Relaxed structures: amorphous Hf50Si30La20 oxide

A learned potential made each cell by melting and quenching, and DFT then relaxed it at 0 K.

A cell of the glass, with its volume free (Hf17La6O63Si10), relaxed in r2SCAN+rVV10:
96
Lattice="10.846 0 0 0 10.846 0 0 0 10.846" pbc="T T T"
Si 3.426 9.415 0.145
Hf 6.57 0.299 0.4
La 0.306 0.985 0.392
O 0.822 7.678 0.61
Hf 8.249 3.486 0.717
Si 5.486 5.568 0.658
O 6.135 4.079 0.761
O 9.483 5.052 0.909
O 7.676 9.153 0.903
O 2.758 1.393 1.039
O 7.831 1.522 1.309
O 6.46 6.653 1.347
O 4.071 5.688 1.463
O 10.482 10.079 1.635
Si 0.108 8.589 1.785
O 3.357 9.455 1.775
Hf 2.871 7.325 1.905
La 2.615 3.743 2.036
O 0.223 2.482 2.146
O 5.545 0.164 2.156
O 9.725 7.608 2.208
Hf 7.751 7.579 2.423
O 1.664 5.871 2.509
Hf 3.538 0.5 2.735
O 7.711 3.685 2.763
O 1.234 8.471 2.981
O 4.192 2.356 3.163
O 1.645 0.503 3.506
La 6.393 1.786 3.518
O 8.382 6.082 3.82
O 3.843 7.666 3.809
O 6.954 8.421 4.012
Hf 0.16 2.269 4.057
Si 8.234 4.472 4.056
La 0.068 6.321 4.078
O 1.5 3.621 4.293
O 9.669 3.824 4.443
O 4.471 10.759 4.618
O 10.024 8.801 4.705
Hf 0.971 9.83 4.69
O 7.101 4.186 5.193
Si 3.098 7.129 5.188
O 2.94 5.548 5.321
Hf 5.337 9.032 5.264
O 1.649 7.868 5.43
O 10.818 0.706 5.458
Hf 8.339 8.623 5.682
O 7.017 10.268 5.727
O 5.66 2.143 5.852
O 2.298 10.405 6.057
O 2.525 2.219 6.284
Hf 1.849 4.144 6.306
O 0.357 5.566 6.345
O 4.047 7.778 6.333
Hf 4.06 0.958 6.533
Si 6.649 3.272 6.484
O 6.64 7.986 6.714
O 9.154 7.049 6.88
O 7.986 2.599 7.09
O 0.203 2.997 7.14
Hf 1.069 1.066 7.244
O 4.877 10.011 7.175
O 8.759 9.754 7.362
O 5.977 4.292 7.551
Si 10.408 6.247 7.569
O 0.464 9.827 7.759
Hf 6.746 10.033 7.875
La 2.508 8.789 8.003
O 2.513 4.584 8.136
O 2.825 0.367 8.17
O 4.677 2.012 8.295
La 7.175 6.298 8.328
Si 9.892 10.204 8.399
O 10.121 0.966 8.482
Hf 9.388 2.983 8.467
O 9.705 5.099 8.559
O 0.477 7.034 8.648
O 7.272 0.374 9.312
O 1.671 2.273 9.336
O 7.032 8.558 9.265
Hf 5.565 3.498 9.494
Si 2.193 3.843 9.516
O 7.621 3.718 9.564
Hf 3.541 1.226 9.917
O 5.428 5.663 9.861
O 9.527 9.623 9.866
O 8.83 7.133 10.244
O 3.584 3.516 10.325
Si 8.279 8.638 10.319
O 2.177 10.196 10.305
O 9.732 2.658 10.407
O 4.688 10.239 10.36
O 1.259 4.696 10.527
Hf 10.64 6.115 10.554
O 5.417 1.812 10.683
O 3.417 7.827 10.732

A cell of the glass, with its volume free (Hf17La8O66Si10), relaxed in r2SCAN+rVV10:
101
Lattice="11.0956 0 0 0 11.0956 0 0 0 11.0956" pbc="T T T"
O 10.888 6.337 0.281
O 6.117 7.606 0.419
O 8.226 2.725 0.501
O 4.602 4.936 0.508
Hf 4.162 6.914 0.837
O 1.797 10.376 1.019
O 0.467 1.574 1.232
Hf 3.085 3.765 1.158
O 2.262 6.324 1.242
Hf 3.611 0.173 1.258
Hf 6.348 9.621 1.299
O 10.399 10.057 1.265
O 4.249 8.972 1.497
O 5.54 0.288 1.597
Si 0.534 0.026 1.668
O 8.344 8.365 1.662
Hf 7.289 6.493 1.812
O 7.983 10.843 1.809
Si 8.483 3.433 1.995
Hf 0.419 5.578 2.034
O 9.868 4.335 2.133
O 7.189 4.424 2.156
Si 9.088 9.735 2.196
O 3.459 1.972 2.299
O 1.476 3.988 2.439
O 5.293 6.774 2.7
O 8.671 2.313 3.148
O 4.01 4.21 3.176
O 0.497 0.152 3.311
O 6.25 9.378 3.339
O 3.48 10.617 3.404
La 0.062 2.557 3.599
Si 4.153 2.672 3.605
O 7.974 6.47 3.639
Hf 4.393 8.549 3.62
O 0.244 6.517 3.744
O 9.359 9.852 3.802
La 7.016 0.557 3.9
O 2.506 7.914 3.86
O 5.693 2.443 4.001
La 6.105 4.946 4.447
Si 1.251 7.404 4.722
O 3.283 1.937 4.841
Si 3.276 0.24 4.861
La 8.845 7.83 5.165
O 0.229 8.578 5.206
Hf 0.014 10.591 5.181
O 4.812 7.952 5.503
O 10.438 1.393 5.596
O 1.933 10.9 5.616
O 4.691 10.981 5.562
O 1.501 3.706 5.714
O 1.681 6.573 6.044
O 8.233 3.832 6.082
O 4.53 4.585 6.085
O 7.212 9.573 6.125
O 7.914 0.94 6.228
O 7.224 6.254 6.262
O 9.846 5.877 6.388
O 9.737 10.042 6.732
Hf 3.18 3.298 6.802
Si 8.374 5.295 6.841
Hf 5.142 9.457 6.825
Hf 0.644 5.052 6.939
Si 8.214 10.587 6.87
Hf 9.214 2.391 6.994
La 4.253 6.456 7.527
O 10.816 3.293 7.683
O 3.384 8.996 7.743
O 2.726 1.693 8.008
O 2.453 4.766 7.987
O 6.008 8.246 8.136
O 5.508 10.988 8.222
O 4.853 3.107 8.431
O 8.283 5.122 8.441
O 8.083 10.774 8.498
O 0.215 5.893 8.787
O 8.269 2.497 8.855
Hf 4.289 1.365 9.215
O 5.776 5.939 9.198
O 1.133 10.784 9.153
O 8.954 7.683 9.353
Si 6.693 10.998 9.367
Hf 2.526 9.418 9.469
Hf 6.966 7.492 9.643
La 1.003 2.218 9.738
La 10.245 9.758 9.672
Hf 9.613 5.734 9.891
O 0.954 8.249 9.909
La 6.363 3.933 9.994
O 9.988 1.073 10.122
O 6.26 1.263 10.108
O 3.374 7.308 10.059
Si 9.135 2.43 10.247
Hf 1.561 6.293 10.239
O 10.111 3.736 10.274
O 6.857 9.703 10.345
O 3.856 10.653 10.363
O 1.79 4.289 10.784
O 3.372 2.048 10.942
O 7.922 5.835 11.053

A cell of the glass, with its volume free (Hf17La6O65Si11), relaxed in r2SCAN+rVV10:
99
Lattice="10.9151 0 0 0 10.9151 0 0 0 10.9151" pbc="T T T"
La 1.591 8.533 0.076
O 10.457 4.929 0.303
O 2.397 4.742 0.375
O 0.328 2.303 0.548
O 7.98 8.851 0.512
Si 10.112 3.407 0.836
O 6.385 7.017 0.818
Si 10.324 6.45 0.92
Si 4.818 6.552 0.908
O 3.924 7.904 1.049
O 7.793 0.741 1.123
Hf 1.825 1.022 1.069
O 10.67 10.204 1.113
O 3.275 2.24 1.284
O 6.253 3.255 1.521
O 2.95 10.243 1.472
O 9.019 6.504 1.906
O 0.664 6.888 1.919
Hf 3.012 4.004 2.101
O 4.466 5.601 2.165
O 9.657 3.466 2.396
Hf 7.585 7.925 2.371
O 6.171 9.48 2.71
Si 10.384 10.485 2.727
O 1.297 3.578 2.837
Hf 4.052 9.26 2.755
O 0.888 0.708 2.884
O 8.872 9.493 2.883
Hf 7.498 0.171 3.02
Si 5.806 2.961 3.049
O 9.463 0.903 3.079
O 5.858 1.34 3.244
O 4.306 3.364 3.565
O 2.522 8.22 3.591
Hf 0.031 2.388 3.691
O 6.878 6.658 3.709
Hf 0.786 7.162 3.93
La 8.621 5.072 4.038
O 0.149 9.573 4.005
O 6.674 3.782 4.142
O 2.484 5.591 4.326
O 3.647 10.5 4.294
O 0.076 5.275 4.596
La 4.945 5.607 4.657
O 9.681 7.36 4.717
O 7.673 0.826 5.041
O 9.447 2.998 5.009
O 4.772 8.112 4.955
Si 1.443 4.714 5.228
O 10.365 0.792 5.428
O 1.477 3.069 5.361
Si 10.898 10.161 5.539
La 4.94 1.013 5.561
Si 8.937 1.623 5.638
Hf 2.91 9.02 5.568
O 1.15 7.963 5.768
Si 9.464 7.754 6.284
O 1.361 10.444 6.346
O 9.7 9.417 6.385
O 4.278 3.168 6.549
O 7.871 7.46 6.628
O 6.674 9.809 6.612
O 8.208 4.798 6.66
O 1.622 5.091 6.835
Hf 5.431 8.274 6.885
O 5.822 6.12 6.99
O 3.342 7.569 7.022
O 4.151 9.954 6.963
O 8.701 1.714 7.235
Hf 2.276 3.07 7.342
Si 7.416 6.019 7.32
O 10.331 6.945 7.383
O 5.925 1.207 7.676
Hf 1.443 7.207 7.701
Hf 7.77 10.865 7.809
O 2.948 1.25 7.898
O 0.562 2.361 8.1
Hf 1.035 0.252 8.399
Hf 5.242 2.991 8.377
La 9.365 3.725 8.457
O 1.377 9.016 8.63
O 3.354 4.055 8.864
O 7.771 6.132 8.909
O 5.619 8.528 9.007
O 8.312 9.232 8.976
O 10.111 0.138 9.137
O 7.004 3.457 9.071
La 4.399 10.755 9.208
O 2.157 6.456 9.431
O 7.365 0.527 9.693
Hf 7.225 7.797 9.887
Si 3.093 5.246 9.962
O 2.02 0.133 10.134
O 5.063 1.952 10.068
O 4.579 5.816 10.37
O 8.885 3.012 10.729
O 10.399 7.525 10.651
Hf 8.941 10.421 10.664
Hf 6.962 2.266 10.852

A cell of the glass, with its volume free (Hf17La8O66Si10), relaxed in r2SCAN+rVV10:
101
Lattice="11.0903 0 0 0 11.0903 0 0 0 11.0903" pbc="T T T"
O 4.591 8.698 0
O 4.303 0.226 0.085
La 8.888 0.881 0.192
O 5.235 4.355 0.244
O 8.742 8.029 0.155
Si 4.935 1.714 0.274
O 1.716 1.351 0.411
Si 0.588 2.51 0.531
Hf 3.248 4.351 0.713
O 0.262 6.502 0.666
O 6.244 6.833 0.709
O 2.211 9.889 0.658
O 6.443 1.669 0.867
O 1.187 3.948 0.985
Hf 1.773 7.818 0.952
O 10.167 10.357 1.024
O 9.339 4.698 1.115
O 3.054 6.208 1.265
O 3.955 2.459 1.382
La 7.113 4.197 1.602
Hf 4.16 9.795 1.634
O 10.681 2.011 1.698
Hf 9.265 8.821 1.997
O 7.823 10.361 2.007
Hf 10.915 5.289 2.242
Si 6.188 7.384 2.255
O 0.312 8.651 2.259
La 0.762 11.04 2.32
O 5.655 8.86 2.513
O 8.238 2.072 2.564
O 3.102 8.304 2.585
O 7.737 7.363 2.653
O 4.695 0.38 2.788
Hf 6.748 0.675 2.868
O 3.277 4.257 2.978
O 5.46 6.171 3.037
O 9.915 6.779 3.106
Hf 3.368 6.336 3.346
Hf 3.924 2.401 3.529
O 1.326 6.375 3.565
O 5.892 2.623 3.706
O 7.893 4.461 3.861
O 10.714 4.168 3.985
Hf 9.317 2.811 4.056
O 9.543 9.258 4.078
Hf 0.198 8.016 4.304
O 1.389 9.861 4.307
O 2.599 1.099 4.434
Hf 8.223 6.474 4.463
O 7.213 0.282 4.75
O 10.412 1.303 4.819
O 7.147 8.03 5.154
O 3.907 6.186 5.279
Si 2.151 10.872 5.312
O 4.287 3.556 5.435
Hf 6.487 3.693 5.45
Hf 8.061 9.806 5.49
O 9.755 6.944 5.613
O 8.37 2.909 5.892
O 7.029 5.518 5.992
O 0.972 7.876 6.128
Si 3.735 4.889 6.228
O 3.345 10.175 6.175
Si 10.612 0.752 6.316
O 1.023 0.144 6.448
La 0.11 5.323 6.449
O 9.593 10.614 6.651
O 2.301 4.896 6.945
La 6.023 7.382 7.127
O 6.876 9.688 7.124
O 6.278 2.985 7.401
O 10.589 1.904 7.522
O 4.7 5.176 7.511
O 3.74 7.981 7.672
Si 3.361 9.557 7.699
La 11.059 8.89 7.899
Hf 8.25 3.324 8.018
O 9.737 4.615 8.067
La 6.388 0.396 8.422
O 0.632 6.425 8.505
O 1.996 9.737 8.563
O 4.23 10.568 8.643
O 9.078 7.972 8.747
Hf 2.688 6.329 8.767
O 1.907 1.548 8.855
Si 0.292 1.506 8.95
O 8.195 1.767 9.149
Hf 5.301 4.238 9.274
O 7.283 4.568 9.372
O 10.988 0.031 9.456
O 6.651 8.038 9.52
O 4.799 6.395 9.594
O 4.957 2.259 9.821
O 3.045 4.587 9.801
Si 8.138 8.677 9.877
O 7.893 10.261 9.907
Hf 2.536 0.018 10.015
La 9.85 5.902 10.025
O 2.212 7.599 10.142
O 10.889 2.592 10.152
Si 5.475 7.498 10.537

A cell of the glass, with its volume free (Hf17La6O63Si10), relaxed in r2SCAN+rVV10:
96
Lattice="10.8556 0 0 0 10.8556 0 0 0 10.8556" pbc="T T T"
Hf 5.559 4.126 0.053
O 7.691 9.638 0.218
O 3.027 0.944 0.287
O 7.406 4.842 0.321
O 4.604 7.54 0.288
O 10.832 0.678 0.781
O 5.58 10.681 1.011
La 1.489 2.8 1.127
O 7.943 1.281 1.203
O 1.51 6.644 1.241
O 2.256 9.437 1.221
O 7.911 7.412 1.332
O 10.421 8.522 1.629
Hf 6.288 8.693 1.596
Si 9.538 1.23 1.653
Hf 3.67 0.067 2.019
Hf 3.166 7.673 1.957
O 10.01 2.727 2.12
O 5.52 4.423 2.1
O 4.933 1.946 2.169
Hf 7.335 5.702 2.198
O 4.397 9.079 2.523
O 9.296 5.451 2.642
Hf 0.591 10.073 2.637
O 1.965 0.687 2.816
Hf 6.598 0.822 2.762
O 5.897 7.059 2.772
O 9.598 0.173 2.891
O 1.04 4.782 2.894
Hf 10.827 6.859 2.949
Si 4.736 3.31 3.017
O 3.127 3.556 3.004
O 7.075 9.785 3.107
O 3.332 6.162 3.365
O 1.555 8.238 3.456
Si 2.441 4.862 3.722
Hf 10.267 3.814 3.891
O 4.792 0.264 3.992
O 9.446 7.805 4.091
O 7.505 1.807 4.163
O 7.102 5.313 4.313
O 5.213 3.31 4.517
O 0.216 9.982 4.673
O 0.552 2.592 4.795
O 10.712 5.753 4.766
La 8.697 9.859 4.848
La 5.244 6.783 5.102
O 3.799 8.79 5.147
Hf 8.76 6.202 5.236
O 8.911 4.031 5.337
O 2.424 4.745 5.338
Si 4.205 10.384 5.313
Hf 7.03 3.338 5.461
O 7.309 7.761 5.629
Hf 1.729 9.104 5.62
O 2.764 0.069 5.841
O 1.696 7.226 6.293
O 5.313 10.376 6.529
Si 1.979 5.703 6.648
O 5.88 4.61 6.714
La 1.189 2.51 6.916
O 7.587 2.124 6.966
O 9.075 9.02 7.127
O 8.637 6.122 7.221
O 9.843 0.59 7.273
O 3.545 5.792 7.33
O 0.985 4.839 7.53
O 0.859 9.623 7.457
Si 4.638 4.593 7.718
O 5.552 7.402 7.668
Hf 7.502 7.804 7.738
Si 8.849 1.783 7.914
O 3.844 3.203 7.861
Si 10.176 9.925 7.865
O 9.868 3.013 8.116
Si 5.142 9.998 8.1
O 3.832 9.136 8.624
O 6.628 9.609 8.669
O 2.004 1.351 8.842
O 5.01 0.505 8.981
La 9.396 5.075 9.177
O 5.106 5.203 9.204
Hf 4.194 7.178 9.193
O 8.344 1.196 9.316
O 8.136 7.221 9.516
O 10.134 9.701 9.476
Hf 3.767 2.021 9.552
O 2.319 6.735 9.631
La 1.672 10.165 9.872
Hf 6.81 0.399 10.217
O 10.616 6.916 10.152
O 5.873 2.359 10.256
O 0.72 4.585 10.559
Si 1.133 6.153 10.582
O 3.541 3.586 10.833
Hf 9.191 8.329 10.846

A cell of the glass, with its volume free (Hf17La6O63Si10), relaxed in r2SCAN+rVV10:
96
Lattice="10.7772 0 0 0 10.7772 0 0 0 10.7772" pbc="T T T"
O 8.118 3.573 0.022
O 7.198 8.756 0.096
O 1.197 9.067 0.082
Si 2.016 7.67 0.224
O 5.541 4.641 0.353
Si 10.406 5.454 0.351
Hf 1.014 2.475 0.613
O 7.951 0.298 0.675
O 0.838 6.603 0.737
O 2.287 0.946 1.428
Hf 8.03 2.203 1.417
O 2.984 8.201 1.419
O 5.304 10.107 1.396
O 10.139 1.832 1.621
O 5.286 6.766 1.746
O 9.946 9.079 1.718
O 1.729 3.87 1.799
O 9.838 5.332 1.845
O 6.062 2.219 1.884
Si 5.461 5.129 1.93
Hf 4.375 1.046 2.016
Hf 7.852 9.314 2.032
Hf 1.502 9.902 2.103
O 8.221 7.364 2.482
Hf 10.26 7.193 2.612
Hf 4.562 8.436 2.708
O 6.824 4.857 2.798
O 4.294 4.523 2.862
O 3.287 10.129 3.18
O 8.347 2.585 3.348
O 1.229 8.079 3.321
O 6.393 8.856 3.429
Hf 2.438 3.948 3.537
O 0.429 10.63 3.601
O 8.342 10.627 3.579
Hf 9.97 1.441 3.697
O 3.501 2.13 3.677
O 5.47 0.627 3.831
O 0.769 2.786 4.143
Hf 7.899 6.048 4.078
O 3.708 7.542 4.214
La 6.233 2.87 4.321
O 1.853 5.712 4.361
O 9.736 6.798 4.459
Si 2.128 7.305 4.514
Hf 6.695 10.198 4.93
Hf 3.615 0.441 4.973
O 6.509 6.76 5.182
O 8.115 4.447 5.422
O 9.924 1.353 5.741
O 1.871 0.598 5.904
O 7.16 1.139 5.911
O 1.742 8.127 5.87
O 4.809 9.814 5.864
La 10.714 9.718 6.04
O 4.543 1.743 6.197
Hf 0.816 2.446 6.162
O 5.215 4.201 6.201
O 8.086 9.205 6.16
O 2.651 3.603 6.537
O 10.514 4.073 6.743
Si 4.183 3.135 6.835
Si 8.931 4.359 6.825
Hf 5.689 6.083 6.845
O 3.887 6.529 7.419
O 8.747 5.82 7.534
Hf 8.069 1.231 7.64
La 3.359 8.845 7.67
Si 7.665 8.777 7.656
O 8.154 3.292 7.824
O 6.453 7.757 7.812
O 9.66 0.198 8.071
O 0.941 2.048 8.083
O 1.18 9.892 8.128
O 0.442 6.638 8.327
O 9.068 8.189 8.342
O 4.489 3.025 8.485
La 1.977 5.03 8.529
O 7.29 10.125 8.479
O 6.273 5.303 8.63
Si 9.651 6.655 8.567
Si 1.334 0.629 8.72
O 3.01 0.724 8.78
O 6.774 1.602 9.223
Si 3.674 1.995 9.545
O 4.817 9.274 9.474
Hf 6.597 3.624 9.609
O 2.892 6.991 9.838
O 2.58 3.013 10.102
O 9.368 6.296 10.142
La 5.562 7.115 10.135
La 9.788 9.813 10.103
O 0.612 0.779 10.177
Hf 6.139 10.529 10.245
O 0.249 4.204 10.331
O 4.665 1.387 10.655
